Relaxed crystal structures

HgBeSe2 (I-42d), relaxed in HSE06:
{"group": "I-42d", "cell": {"a": 5.722, "c": 10.883}, "sites": [["Hg", "4a", 0, 0, 0], ["Be", "4b", 0, 0, 0.5], ["Se", "8d", 0.3117, 0.25, 0.125]]}

MgHgSe2 (I-42d), relaxed in HSE06:
{"group": "I-42d", "cell": {"a": 6.045, "c": 12.186}, "sites": [["Hg", "4a", 0, 0, 0], ["Mg", "4b", 0, 0, 0.5], ["Se", "8d", 0.2638, 0.25, 0.125]]}
